Relaxed surfaces of TiFeSb (F-43m)

Miller indices refer to the conventional cell with roughly a = 6.0 Å. A slab's termination, or an adsorbate's site, needn't be the most stable one. Unless it was free, the lattice is the bulk crystal's, which may come from another functional.

A (100) slab (8 Fe, 8 Sb and 8 Ti atoms, net moment 7.8 μB), relaxed in r2SCAN:
24
Lattice="5.9974 0 0 0 5.9974 0 0 0 26.6949" pbc="T T F"
Fe 1.499 4.498 7.485
Sb 3.077 0.079 8.777
Sb 5.919 2.92 8.777
Ti 2.946 3.051 8.973
Ti 0.053 5.945 8.973
Fe 1.499 1.499 10.328
Fe 4.498 4.498 10.328
Ti 0.007 3.006 11.798
Ti 2.992 5.991 11.798
Sb 5.996 0.002 11.885
Sb 3 2.997 11.885
Fe 4.498 1.499 13.345
Fe 1.499 4.498 13.35
Sb 0.002 3 14.81
Sb 2.997 5.996 14.81
Ti 5.991 0.007 14.896
Ti 3.006 2.992 14.896
Fe 1.499 1.499 16.367
Fe 4.498 4.498 16.367
Ti 3.051 0.053 17.721
Ti 5.945 2.946 17.721
Sb 2.92 3.077 17.918
Sb 0.079 5.919 17.918
Fe 4.498 1.499 19.21

A (100) slab (4 Fe, 4 Sb and 4 Ti atoms, net moment 3.9 μB), relaxed in r2SCAN with the first 6 atoms held:
12
Lattice="4.2408 0 0 0 4.2408 0 0 0 25.1955" pbc="T T F"
Fe 2.12 0 10.349
Ti 0 0 11.848
Sb 2.12 2.12 11.848
Fe 0 2.12 13.347
Sb 0 0 14.847
Ti 2.12 2.12 14.847
Fe 0 2.12 7.357
Sb 0 0 8.817
Ti 2.12 2.12 8.928
Fe 2.12 0 16.398
Ti 0 0 17.745
Sb 2.12 2.12 17.913

A (111) slab (4 Fe, 4 Sb and 4 Ti atoms, net moment 3.6 μB), relaxed in r2SCAN with the first 6 atoms held:
12
Lattice="4.2408 0 0 -2.1204 3.6727 0 0 0 26.8192" pbc="T T F"
Sb 2.12 1.224 10.813
Fe 0 0 11.678
Ti 0 2.448 12.544
Sb 0 0 14.275
Fe 0 2.448 15.141
Ti 2.12 1.224 16.007
Sb 0 2.448 7.406
Fe 2.12 1.224 8.158
Ti 0 0 9.12
Sb 0 2.448 17.735
Fe 2.12 1.224 18.581
Ti 0 0 19.299

A (110) slab (5 Fe, 5 Sb and 5 Ti atoms, net moment 4.9 μB), relaxed in r2SCAN:
15
Lattice="4.2408 0 0 0 5.9974 0 0 0 23.1816" pbc="T T F"
Sb 0 3.045 7.246
Fe 2.12 1.537 7.344
Ti 0 5.941 7.5
Ti 2.12 2.965 9.477
Fe 0 4.505 9.461
Sb 2.12 5.984 9.503
Ti 0 0.026 11.591
Fe 2.12 1.505 11.591
Sb 0 2.995 11.591
Ti 2.12 2.965 13.705
Fe 0 4.505 13.721
Sb 2.12 5.984 13.679
Ti 0 5.941 15.682
Fe 2.12 1.537 15.837
Sb 0 3.045 15.935

A (331) slab (8 Fe, 8 Sb and 8 Ti atoms, net moment 7.8 μB), relaxed in r2SCAN with the first 10 atoms held:
24
Lattice="4.2408 0 0 2.1204 9.2427 0 0 0 25.0193" pbc="T T F"
Fe 2.12 8.27 10.446
Ti 4.241 6.81 10.79
Sb 4.241 3.892 11.478
Fe 2.12 2.432 11.822
Ti 4.241 0.973 12.166
Sb 2.12 7.297 12.854
Fe 4.241 5.837 13.198
Ti 2.12 4.378 13.542
Sb 2.12 1.459 14.23
Fe 0 0 14.573
Sb 4.241 2.766 7.336
Fe 2.12 1.384 7.74
Ti 2.12 9.141 8.268
Sb 2.12 6.343 8.697
Fe 4.241 4.855 8.926
Ti 2.12 3.332 9.443
Sb 2.12 0.451 10.188
Ti 4.241 7.76 14.932
Sb 4.241 4.829 15.6
Fe 2.12 3.408 15.917
Ti 4.241 1.909 16.218
Sb 2.12 8.443 17.1
Fe 4.241 6.919 17.308
Ti 2.12 5.543 17.355

A (210) slab (16 Fe, 16 Sb and 16 Ti atoms, net moment 15.9 μB), relaxed in r2SCAN:
48
Lattice="5.9974 0 0 0 13.4107 0 0 0 25.4285" pbc="T T F"
Fe 4.438 2.018 7.446
Sb 2.832 0.02 7.854
Sb 5.967 6.769 7.936
Ti 5.926 0.113 8.235
Ti 3.024 6.807 8.25
Fe 1.541 4.796 8.628
Fe 4.432 11.466 8.639
Sb 0.053 2.762 9.362
Ti 0.039 9.321 9.377
Sb 3.005 9.417 9.351
Ti 3.026 2.624 9.453
Fe 4.507 7.4 10.035
Fe 1.484 0.686 10.055
Ti 0.061 5.423 10.68
Sb 3.046 5.356 10.732
Sb 0.009 12.046 10.71
Ti 3.028 12.137 10.678
Fe 1.495 10.05 11.346
Fe 4.522 3.357 11.377
Ti 0.001 1.34 12.017
Ti 2.996 8.053 12.039
Sb 3.025 1.337 12.075
Sb 0.005 8.052 12.074
Fe 1.511 6.046 12.713
Fe 4.51 12.729 12.716
Sb 0.027 4.027 13.353
Ti 3 4.024 13.411
Sb 3.003 10.723 13.354
Ti 5.994 10.722 13.39
Fe 1.524 2.007 14.051
Fe 4.493 8.725 14.083
Sb 0.048 0.008 14.697
Sb 3.008 6.729 14.719
Ti 3.06 13.352 14.749
Ti 0.029 6.638 14.75
Fe 4.483 4.679 15.373
Fe 1.508 11.375 15.394
Ti 0.027 2.74 15.975
Sb 3.052 2.602 16.066
Sb 0.006 9.358 16.077
Ti 3.038 9.454 16.051
Fe 4.54 0.569 16.801
Fe 1.433 7.309 16.79
Ti 2.928 5.251 17.194
Ti 0.025 11.968 17.179
Sb 2.968 12.006 17.493
Sb 5.831 5.344 17.575
Fe 1.44 3.346 17.982
